Relaxed structures: I4/mmm NbPd3(001) on F-43m InAs(100)

5 cells of NbPd3(001) on 4 of InAs(100), with [2-10] along [01-1]; the film is strained by −1.2% and −1.2% in the plane and +1.3% along its normal. The learned potential PET-MAD placed the film on the substrate, for up to three pairs of terminations. DFT then relaxed up to 6 Å on each side of the interface, with the rest of the substrate held and the rest of the film rigid, and the same atoms of each slab alone.

The interface (32 As, 32 In, 15 Nb and 45 Pd atoms), relaxed in r2SCAN+rVV10:
124
Lattice="0 8.6093 0 -8.6093 0 0 0 0 50.4" pbc="T T F"
As -2.156 0.004 7.368
As -6.461 4.309 7.368
In -2.152 1.643 9.299
In -6.458 2.656 9.284
In -6.457 5.948 9.299
In -2.154 6.961 9.284
As -8.605 2.158 10.738
As -4.31 2.157 10.737
As -4.301 6.463 10.738
As -0.005 6.462 10.737
In -8.585 0.006 12.286
In -4.329 0.006 12.286
In -4.281 4.311 12.286
In -0.025 4.31 12.286
As -6.457 0 13.798
As -2.152 0 13.798
As -6.457 4.305 13.798
As -2.152 4.305 13.798
In -6.457 2.152 15.32
In -2.152 2.152 15.32
In -6.457 6.457 15.32
In -2.152 6.457 15.32
As -4.305 2.152 16.842
As 0 2.152 16.842
As -4.305 6.457 16.842
As 0 6.457 16.842
In -4.305 0 18.364
In 0 0 18.364
In -4.305 4.305 18.364
In 0 4.305 18.364
As -6.457 0 19.886
As -2.152 0 19.886
As -6.457 4.305 19.886
As -2.152 4.305 19.886
In -6.457 2.152 21.408
In -2.152 2.152 21.408
In -6.457 6.457 21.408
In -2.152 6.457 21.408
As -4.305 2.152 22.93
As 0 2.152 22.93
As -4.305 6.457 22.93
As 0 6.457 22.93
In -4.305 0 24.452
In 0 0 24.452
In -4.305 4.305 24.452
In 0 4.305 24.452
As -6.457 0 25.973
As -2.152 0 25.973
As -6.457 4.305 25.973
As -2.152 4.305 25.973
In -6.457 2.111 27.494
In -2.174 2.195 27.502
In -2.135 6.415 27.501
In -6.46 6.5 27.492
As -0.008 2.046 29.007
As -4.327 2.169 29.024
As -8.587 6.419 29.021
As -4.301 6.556 29.005
In -8.167 4.191 30.484
In -4.752 4.401 30.469
In -3.672 0.054 30.595
In -0.63 8.53 30.58
As -6.454 0.043 31.43
As -2.157 4.342 31.46
Pd -6.453 4.34 32.624
Pd -4.659 0.973 33.018
Pd -8.24 7.713 33.016
Nb -2.142 0.039 33.116
Nb -7.352 1.796 33.126
Pd -1.295 2.545 33.059
Pd -3.002 6.144 33.055
Nb -5.551 6.894 33.125
Nb -3.904 3.52 33.246
Nb -0.392 5.167 33.237
Pd -6.451 0.038 35.081
Pd -0.417 0.919 35.116
Pd -3.019 1.747 35.124
Pd -5.638 2.62 35.084
Pd -8.158 3.513 35.122
Pd -4.745 5.177 35.123
Pd -7.266 6.065 35.081
Pd -1.272 6.941 35.122
Pd -3.875 7.769 35.115
Pd -2.146 4.346 35.151
Pd -2.147 0.039 37.135
Nb -4.735 0.895 37.145
Pd -7.313 1.76 37.136
Pd -3.879 3.47 37.138
Pd -0.414 5.219 37.139
Pd -5.591 6.928 37.136
Nb -8.167 7.793 37.145
Nb -1.284 2.62 37.159
Nb -6.451 4.344 37.185
Nb -3.009 6.07 37.158
Pd -6.451 0.04 39.147
Pd -0.425 0.9 39.148
Pd -3.007 1.762 39.147
Pd -5.591 2.622 39.148
Pd -8.173 3.483 39.147
Pd -2.147 4.344 39.148
Pd -4.729 5.205 39.147
Pd -7.312 6.066 39.148
Pd -1.285 6.927 39.147
Pd -3.869 7.788 39.148
Nb -2.144 0.041 41.188
Pd -4.731 0.902 41.176
Nb -7.31 1.763 41.188
Pd -1.287 2.624 41.176
Nb -3.866 3.485 41.188
Pd -6.453 4.345 41.176
Nb -0.422 5.207 41.188
Pd -3.009 6.067 41.176
Nb -5.588 6.928 41.188
Pd -8.175 7.789 41.176
Pd -6.45 0.04 43.069
Pd -0.424 0.902 43.069
Pd -3.007 1.762 43.069
Pd -5.589 2.624 43.069
Pd -8.172 3.484 43.069
Pd -2.145 4.346 43.069
Pd -4.728 5.206 43.069
Pd -7.311 6.067 43.069
Pd -1.285 6.928 43.069
Pd -3.867 7.789 43.069

The strained slab of I4/mmm NbPd3(001) alone (15 Nb and 45 Pd atoms), relaxed in r2SCAN+rVV10:
60
Lattice="0 8.6093 0 -8.6093 0 0 0 0 23.04" pbc="T T F"
Pd -4.733 0.903 6.524
Pd -1.289 2.625 6.524
Pd -6.455 4.346 6.524
Pd -3.011 6.068 6.524
Pd -8.177 7.79 6.524
Nb -2.147 0.038 6.579
Nb -7.312 1.76 6.579
Nb -3.868 3.482 6.579
Nb -0.425 5.204 6.579
Nb -5.59 6.926 6.579
Pd -6.453 0.04 8.546
Pd -0.426 0.901 8.546
Pd -3.009 1.762 8.546
Pd -5.592 2.623 8.546
Pd -8.174 3.484 8.546
Pd -2.148 4.345 8.546
Pd -4.731 5.206 8.546
Pd -7.314 6.067 8.546
Pd -1.287 6.927 8.546
Pd -3.87 7.789 8.546
Pd -2.148 0.04 10.583
Nb -4.731 0.901 10.593
Pd -7.314 1.762 10.583
Nb -1.287 2.623 10.593
Pd -3.87 3.484 10.583
Nb -6.453 4.345 10.593
Pd -0.426 5.206 10.583
Nb -3.009 6.066 10.593
Pd -5.592 6.928 10.583
Nb -8.174 7.788 10.593
Pd -6.452 0.04 12.584
Pd -0.426 0.9 12.585
Pd -3.009 1.762 12.584
Pd -5.592 2.622 12.585
Pd -8.174 3.484 12.584
Pd -2.148 4.344 12.585
Pd -4.73 5.206 12.584
Pd -7.314 6.066 12.585
Pd -1.287 6.928 12.584
Pd -3.87 7.788 12.585
Nb -2.146 0.041 14.625
Pd -4.732 0.902 14.613
Nb -7.311 1.763 14.625
Pd -1.289 2.624 14.613
Nb -3.868 3.485 14.625
Pd -6.454 4.346 14.613
Nb -0.424 5.207 14.625
Pd -3.011 6.068 14.613
Nb -5.589 6.929 14.625
Pd -8.176 7.789 14.613
Pd -6.452 0.041 16.506
Pd -0.425 0.902 16.506
Pd -3.008 1.762 16.506
Pd -5.59 2.624 16.506
Pd -8.173 3.484 16.506
Pd -2.147 4.346 16.506
Pd -4.73 5.206 16.506
Pd -7.312 6.068 16.506
Pd -1.286 6.928 16.506
Pd -3.869 7.79 16.506

The interface (32 As, 32 In, 15 Nb and 45 Pd atoms), relaxed in r2SCAN+rVV10:
124
Lattice="0 8.6093 0 -8.6093 0 0 0 0 48" pbc="T T F"
In -4.298 4.301 7.092
In -8.603 8.605 7.092
As -6.111 0.003 7.217
As -2.489 0.003 7.217
As -6.793 4.307 7.217
As -1.806 4.308 7.217
In -6.456 2.156 8.818
In -2.152 2.154 8.817
In -6.457 6.458 8.817
In -2.151 6.461 8.818
As 0 2.145 10.353
As -4.304 2.159 10.354
As -4.305 6.45 10.353
As 0 6.464 10.354
In -4.305 0 11.863
In 0 0 11.863
In -4.305 4.305 11.863
In 0 4.305 11.863
As -6.457 0 13.385
As -2.152 0 13.385
As -6.457 4.305 13.385
As -2.152 4.305 13.385
In -6.457 2.152 14.907
In -2.152 2.152 14.907
In -6.457 6.457 14.907
In -2.152 6.457 14.907
As -4.305 2.152 16.428
As 0 2.152 16.428
As -4.305 6.457 16.428
As 0 6.457 16.428
In -4.305 0 17.95
In 0 0 17.95
In -4.305 4.305 17.95
In 0 4.305 17.95
As -6.457 0 19.472
As -2.152 0 19.472
As -6.457 4.305 19.472
As -2.152 4.305 19.472
In -6.457 2.152 20.994
In -2.152 2.152 20.994
In -6.457 6.457 20.994
In -2.152 6.457 20.994
As -4.305 2.152 22.516
As 0 2.152 22.516
As -4.305 6.457 22.516
As 0 6.457 22.516
In -4.305 0 24.038
In 0 0 24.038
In -4.305 4.305 24.038
In 0 4.305 24.038
As -6.432 4.344 25.519
As -6.492 0.014 25.572
As -2.178 4.229 25.589
As -2.122 8.562 25.555
In -6.472 2.198 27.069
In -2.075 6.376 27.118
In -6.308 6.451 27.116
In -2.138 2.053 27.183
As -4.372 1.618 28.689
In -8.519 3.098 28.745
In -4.125 7.411 28.731
As -8.52 6 28.78
As -0.751 0.353 29.262
As -5.041 4.697 29.267
Pd -7.541 1.308 30.818
Pd -4.06 2.973 30.791
Pd -0.843 4.68 30.771
Pd -5.929 6.625 30.786
Pd -2.529 8.128 30.891
Nb -5.052 0.533 31.01
Nb -8.498 7.267 31.033
Nb -1.588 2.089 31.09
Nb -6.761 3.948 31.056
Nb -3.331 5.597 31.069
Pd -0.745 0.439 33.01
Pd -3.345 1.301 32.986
Pd -5.915 2.189 32.962
Pd -8.511 3.021 32.979
Pd -2.468 3.897 32.99
Pd -5.037 4.757 32.986
Pd -7.607 5.592 32.98
Pd -1.567 6.453 32.994
Pd -4.182 7.333 32.979
Pd -6.766 8.2 32.968
Pd -5.053 0.452 35.003
Nb -7.635 1.305 35.025
Pd -1.615 2.166 35.013
Nb -4.187 3.034 35.033
Pd -6.767 3.885 35.009
Nb -0.736 4.748 35.038
Pd -3.321 5.614 35.01
Nb -5.901 6.477 35.023
Pd -8.479 7.327 35.013
Nb -2.465 8.19 35.023
Pd -0.741 0.446 37.019
Pd -3.325 1.306 37.019
Pd -5.907 2.167 37.019
Pd -8.49 3.028 37.019
Pd -2.463 3.889 37.019
Pd -5.047 4.75 37.019
Pd -7.629 5.611 37.019
Pd -1.603 6.472 37.019
Pd -4.185 7.333 37.019
Pd -6.769 8.194 37.019
Pd -7.631 1.308 39.047
Pd -4.187 3.03 39.047
Pd -0.743 4.751 39.047
Pd -5.909 6.473 39.047
Pd -2.465 8.195 39.047
Nb -5.044 0.447 39.06
Nb -1.6 2.169 39.06
Nb -6.766 3.891 39.06
Nb -3.322 5.613 39.06
Nb -8.488 7.334 39.06
Pd -0.741 0.446 40.941
Pd -3.323 1.308 40.941
Pd -5.906 2.168 40.941
Pd -8.489 3.03 40.941
Pd -2.462 3.89 40.941
Pd -5.045 4.752 40.941
Pd -7.628 5.612 40.941
Pd -1.601 6.473 40.941
Pd -4.184 7.334 40.941
Pd -6.767 8.195 40.941

The interface (32 As, 32 In, 15 Nb and 45 Pd atoms), relaxed in r2SCAN+rVV10:
124
Lattice="0 8.6093 0 -8.6093 0 0 0 0 50.4" pbc="T T F"
As -2.156 0.004 7.451
As -6.461 4.309 7.451
In -2.152 1.643 9.381
In -6.458 2.656 9.367
In -6.457 5.948 9.381
In -2.154 6.961 9.367
As -8.605 2.158 10.821
As -4.31 2.157 10.82
As -4.301 6.463 10.821
As -0.005 6.462 10.82
In -8.585 0.006 12.368
In -4.329 0.006 12.368
In -4.281 4.311 12.368
In -0.025 4.31 12.368
As -6.457 0 13.88
As -2.152 0 13.88
As -6.457 4.305 13.88
As -2.152 4.305 13.88
In -6.457 2.152 15.402
In -2.152 2.152 15.402
In -6.457 6.457 15.402
In -2.152 6.457 15.402
As -4.305 2.152 16.924
As 0 2.152 16.924
As -4.305 6.457 16.924
As 0 6.457 16.924
In -4.305 0 18.446
In 0 0 18.446
In -4.305 4.305 18.446
In 0 4.305 18.446
As -6.457 0 19.968
As -2.152 0 19.968
As -6.457 4.305 19.968
As -2.152 4.305 19.968
In -6.457 2.152 21.49
In -2.152 2.152 21.49
In -6.457 6.457 21.49
In -2.152 6.457 21.49
As -4.305 2.152 23.012
As 0 2.152 23.012
As -4.305 6.457 23.012
As 0 6.457 23.012
In -4.305 0 24.534
In 0 0 24.534
In -4.305 4.305 24.534
In 0 4.305 24.534
As -6.457 0 26.056
As -2.152 0 26.056
As -6.457 4.305 26.056
As -2.152 4.305 26.056
In -6.442 2.107 27.594
In -2.216 2.194 27.57
In -2.126 6.419 27.588
In -6.465 6.505 27.582
As -0.041 2.207 29.044
As -8.587 6.386 29.123
As -4.303 6.412 29.102
As -4.301 2 29.172
In -0.504 0.022 30.519
In -4.845 4.212 30.568
In -7.999 4.204 30.699
In -3.694 8.4 30.811
As -6.446 0.44 31.28
As -2.097 4.762 31.435
Pd -2.006 0.479 32.85
Pd -7.189 2.21 32.908
Pd -1.138 3.058 32.949
Pd -6.321 4.782 32.854
Pd -5.453 7.378 32.906
Pd -4.61 1.356 32.967
Pd -3.739 3.906 33.015
Pd -0.294 5.667 32.972
Pd -2.896 6.52 32.954
Pd -8.054 8.215 33.004
Nb -6.316 0.493 34.915
Pd -0.296 1.349 34.863
Nb -2.856 2.184 34.921
Pd -5.492 3.067 34.887
Nb -8.045 3.957 34.923
Pd -2.02 4.799 34.924
Nb -4.627 5.619 34.919
Pd -7.154 6.501 34.856
Nb -1.192 7.392 34.93
Pd -3.737 8.228 34.865
Pd -2.021 0.485 36.945
Pd -4.602 1.343 36.936
Pd -7.191 2.206 36.933
Pd -1.153 3.071 36.94
Pd -3.744 3.926 36.942
Pd -6.328 4.793 36.945
Pd -0.298 5.659 36.936
Pd -2.89 6.514 36.947
Pd -5.466 7.373 36.934
Pd -8.048 8.232 36.93
Nb -0.3 1.346 38.926
Nb -5.466 3.067 38.926
Nb -2.022 4.789 38.926
Nb -7.188 6.511 38.926
Nb -3.744 8.233 38.926
Pd -6.325 0.485 38.971
Pd -2.881 2.207 38.971
Pd -8.047 3.929 38.971
Pd -4.603 5.651 38.971
Pd -1.159 7.373 38.971
Pd -2.019 0.485 40.993
Pd -4.603 1.346 40.992
Pd -7.185 2.207 40.993
Pd -1.159 3.067 40.992
Pd -3.741 3.929 40.993
Pd -6.325 4.789 40.992
Pd -0.297 5.651 40.993
Pd -2.881 6.511 40.992
Pd -5.463 7.373 40.993
Pd -8.046 8.233 40.992
Nb -6.324 0.483 42.952
Pd -0.301 1.348 42.99
Nb -2.88 2.205 42.952
Pd -5.467 3.07 42.99
Nb -8.046 3.927 42.952
Pd -2.023 4.792 42.99
Nb -4.602 5.649 42.952
Pd -7.189 6.513 42.99
Nb -1.159 7.37 42.952
Pd -3.745 8.235 42.99

The strained slab of I4/mmm NbPd3(001) alone (15 Nb and 45 Pd atoms), relaxed in r2SCAN+rVV10:
60
Lattice="0 8.6093 0 -8.6093 0 0 0 0 23.04" pbc="T T F"
Pd -2.02 0.488 6.538
Pd -4.603 1.349 6.538
Pd -7.185 2.21 6.538
Pd -1.159 3.071 6.538
Pd -3.742 3.931 6.538
Pd -6.324 4.793 6.538
Pd -0.298 5.653 6.538
Pd -2.881 6.514 6.538
Pd -5.464 7.375 6.538
Pd -8.046 8.236 6.538
Nb -6.324 0.488 8.427
Pd -0.298 1.349 8.411
Nb -2.881 2.209 8.427
Pd -5.464 3.071 8.411
Nb -8.046 3.931 8.427
Pd -2.02 4.793 8.411
Nb -4.603 5.653 8.427
Pd -7.186 6.514 8.411
Nb -1.159 7.375 8.427
Pd -3.742 8.236 8.411
Pd -2.02 0.487 10.469
Pd -4.603 1.349 10.469
Pd -7.186 2.209 10.469
Pd -1.159 3.07 10.469
Pd -3.742 3.931 10.469
Pd -6.325 4.792 10.469
Pd -0.298 5.653 10.469
Pd -2.881 6.514 10.469
Pd -5.464 7.375 10.469
Pd -8.046 8.236 10.469
Nb -0.299 1.348 12.442
Nb -5.465 3.07 12.442
Nb -2.021 4.792 12.442
Nb -7.187 6.513 12.442
Nb -3.743 8.235 12.442
Pd -6.324 0.488 12.487
Pd -2.88 2.209 12.487
Pd -8.046 3.931 12.487
Pd -4.602 5.653 12.487
Pd -1.158 7.375 12.487
Pd -2.018 0.487 14.509
Pd -4.602 1.348 14.509
Pd -7.184 2.209 14.509
Pd -1.158 3.07 14.509
Pd -3.74 3.931 14.509
Pd -6.324 4.792 14.509
Pd -0.296 5.653 14.509
Pd -2.88 6.513 14.509
Pd -5.462 7.375 14.509
Pd -8.046 8.235 14.509
Nb -6.323 0.485 16.468
Pd -0.3 1.35 16.506
Nb -2.879 2.207 16.468
Pd -5.466 3.072 16.506
Nb -8.045 3.929 16.468
Pd -2.022 4.794 16.506
Nb -4.601 5.651 16.468
Pd -7.188 6.516 16.506
Nb -1.158 7.372 16.468
Pd -3.744 8.238 16.506
